Relaxed structures: Si0.53125Ge0.46875/Si0.6875Ge0.28125Sn0.03125 on Ge(001)

Each layer is strained to the substrate's lattice, and an alloy is one quasirandom cell.

A superlattice of the two layers (Ge38Si57Sn), relaxed in r2SCAN:
96
Lattice="7.9903 0 0 0 7.9903 0 0 0 32.5669" pbc="T T T"
Ge 0.014 4.009 0.681
Si 3.979 4.008 0.711
Ge 0.026 7.977 0.692
Si 3.968 7.977 0.722
Si 2.022 4.001 2.043
Ge 5.964 4.009 2.078
Si 2.018 7.984 2.066
Ge 5.969 7.977 2.081
Si 2.028 2.005 3.361
Si 5.963 2.001 3.423
Si 1.985 5.985 3.373
Si 6.005 5.989 3.447
Ge 0.016 2.025 4.723
Si 3.978 2 4.739
Si 0.019 5.966 4.723
Ge 3.975 5.992 4.764
Si 3.962 0.034 6.09
Si 0.031 4.024 6.089
Si 3.964 3.962 6.089
Ge 0.033 7.96 6.091
Si 2.027 0.003 7.446
Ge 5.961 0.003 7.448
Si 2.002 3.994 7.422
Ge 5.988 3.995 7.423
Ge 1.977 2.003 8.796
Ge 2.041 5.988 8.794
Ge 6.012 2.005 8.858
Ge 5.95 5.987 8.856
Si 0.019 2 10.193
Ge 3.975 2.005 10.24
Ge 0.019 5.991 10.193
Si 3.975 5.987 10.239
Ge 0.034 0.033 11.571
Ge 0.037 3.963 11.583
Si 3.959 4.025 11.579
Si 3.964 7.962 11.567
Si 2.029 0.001 12.936
Ge 5.963 0.003 12.934
Ge 5.958 3.992 12.936
Si 2.033 3.995 12.959
Si 2.048 1.987 14.263
Si 5.948 1.998 14.3
Si 1.984 6.004 14.257
Si 6.01 5.992 14.284
Ge 0.01 1.997 15.584
Si 3.99 1.971 15.649
Si 0.004 5.995 15.582
Ge 3.996 6.021 15.622
Si 4.02 0.012 16.998
Ge 0.029 4.028 16.976
Ge 3.969 3.982 17.003
Ge 7.966 7.96 16.973
Ge 2.019 7.959 18.349
Si 1.992 4.028 18.372
Ge 6.002 4.001 18.385
Si 5.975 7.985 18.354
Ge 1.977 2.021 19.707
Si 6.012 1.963 19.694
Si 1.98 5.972 19.728
Si 6.01 6.027 19.714
Si 7.958 1.988 21.034
Ge 4.028 1.992 21.085
Ge 4.002 5.996 21.078
Si 7.984 6.001 21.055
Si 7.955 3.969 22.346
Si 7.988 0.024 22.369
Si 4.029 3.995 22.434
Si 3.996 7.988 22.456
Si 1.967 0.019 23.723
Si 6.022 0.015 23.727
Ge 1.971 3.97 23.726
Si 6.02 3.976 23.73
Si 1.88 6.024 25.012
Si 6.112 5.99 24.987
Si 1.993 1.961 25.115
Si 5.999 1.995 25.091
Si 4.002 1.968 26.442
Si 7.986 1.993 26.415
Sn 4.006 6.021 26.43
Si 7.981 5.998 26.402
Ge 7.952 0.001 27.783
Ge 0.021 3.996 27.776
Si 4.035 0.116 27.894
Ge 3.974 3.882 27.884
Ge 2 0 29.18
Si 5.994 0.026 29.224
Si 1.974 3.999 29.201
Ge 6.018 3.974 29.237
Si 1.979 5.974 30.522
Si 6.007 6.023 30.542
Ge 1.951 2.022 30.574
Si 6.033 1.97 30.593
Ge 4.013 1.996 31.941
Si 7.969 1.992 31.932
Si 0.005 5.999 31.856
Ge 3.986 5.995 31.898
